Relaxed point defects in Co4Al13 (C2/m)

Each is one defect in a periodic cell, named by the atoms that it adds and removes. Nearby atoms may have rearranged, and its site needn't be the most stable one. Unless it was free, the lattice is the bulk crystal's, which may come from another functional.

One interstitial Br atom (Al78BrCo24), relaxed in r2SCAN with the lattice free:
103
Lattice="-7.5556 4.1073 -0.0133 3.7943 -8.151 -11.7386 -7.519 -12.2543 0.0399" pbc="T T T"
Al -3.737 -4.056 -11.672
Al -1.772 -14.06 -11.489
Al -1.794 -10.409 -11.505
Al -1.663 -5.808 -11.474
Al -9.255 -14.508 -11.444
Al -7.822 -12.218 -11.412
Al -0.305 -8.186 -11.279
Al -2.967 -8.088 -10.827
Al -2.9 -16.345 -10.748
Co -5.411 -16.335 -10.361
Co -5.459 -8.135 -10.389
Co -5.743 -12.229 -10.294
Co 1.803 -8.148 -10.233
Al -4.276 -10.324 -9.752
Al -7.055 -9.954 -9.752
Al -7.035 -14.5 -9.747
Al -4.268 -14.138 -9.721
Al 0.48 -10.418 -9.737
Al -4.281 -5.957 -9.736
Al 0.492 -5.857 -9.745
Al -4.262 -18.503 -9.637
Al -1.966 -12.222 -9.275
Co -9.444 -10.388 -9.156
Co -1.88 -9.943 -9.161
Co -1.885 -6.341 -9.152
Al -2.044 -4.067 -9.224
Co -9.44 -14.05 -9.114
Al -7.918 -12.213 -8.568
Al -0.341 -8.134 -8.534
Al -3.373 -8.155 -8.355
Al -10.911 -12.206 -8.305
Al -5.924 -16.297 -7.873
Al -5.348 -12.256 -7.903
Al -5.946 -8.054 -7.932
Al -5.352 -4.081 -7.859
Al -7.983 -14.503 -7.189
Al -3.23 -13.954 -7.164
Al -3.193 -10.5 -7.198
Al -8.033 -9.916 -7.205
Al -7.988 -6.311 -7.195
Al -3.257 -5.828 -7.157
Al -0.46 -5.832 -7.19
Al -3.235 -2.304 -7.15
Al -5.616 -10.106 -6.16
Al -9.384 -12.217 -6.113
Co -7.041 -12.188 -6.115
Co -4.189 -8.109 -6.078
Al -1.846 -8.142 -6.129
Co -7.065 -4.045 -6.09
Al -5.612 -14.248 -5.964
Co -11.746 -12.187 -6.009
Al -5.637 -2.014 -5.942
Al -5.63 -6.093 -5.85
Co -4.159 -12.175 -5.702
Co -7.055 -8.111 -5.701
Co -4.2 -4.077 -5.682
Co 0.467 -4.033 -5.674
Al -9.389 -8.111 -5.628
Al -1.879 -4.078 -5.58
Al -8.07 -13.999 -4.608
Al -7.987 -10.46 -4.583
Al -10.746 -10.442 -4.557
Al -3.279 -9.973 -4.562
Al -8.004 -5.784 -4.591
Al -7.987 -2.283 -4.595
Al -3.267 -6.366 -4.542
Al -3.315 -1.844 -4.548
Al -5.608 -11.386 -3.929
Al -5.331 -8.269 -3.855
Al -5.863 -3.971 -3.889
Al -5.366 -0.232 -3.866
Al -7.886 -8.13 -3.399
Al -0.353 -4.059 -3.368
Br -13.336 -9.569 -3.151
Al -10.724 -8.141 -3.099
Al -3.346 -4.114 -3.078
Co -9.318 -6.29 -2.602
Co -1.822 -5.942 -2.603
Al -9.265 -4.064 -2.595
Co -1.845 -2.266 -2.597
Al -9.074 -12.279 -2.505
Co -9.382 -10.025 -2.546
Al -4.217 -6.39 -1.969
Al -6.983 -5.951 -2.019
Al -11.745 -5.857 -1.978
Al -6.992 -2.192 -2.048
Al -4.194 -1.834 -1.952
Al -11.498 -10.867 -1.851
Al -7.029 -10.267 -1.923
Co -5.525 -4.093 -1.46
Al -7.3 1.97 -1.505
Co -13.071 -8.002 -1.391
Co -5.844 -8.132 -1.317
Co -5.832 -0.082 -1.304
Al -8.396 -8.115 -0.951
Al -8.572 -0.156 -0.976
Al -11.011 -8.182 -0.258
Al -9.55 -5.828 -0.267
Al -9.604 -2.382 -0.278
Al -9.463 -10.453 -0.165
Al -2.047 -1.799 -0.217
Al -3.586 -4.112 -0.145
Al -7.529 -4.087 -0.002
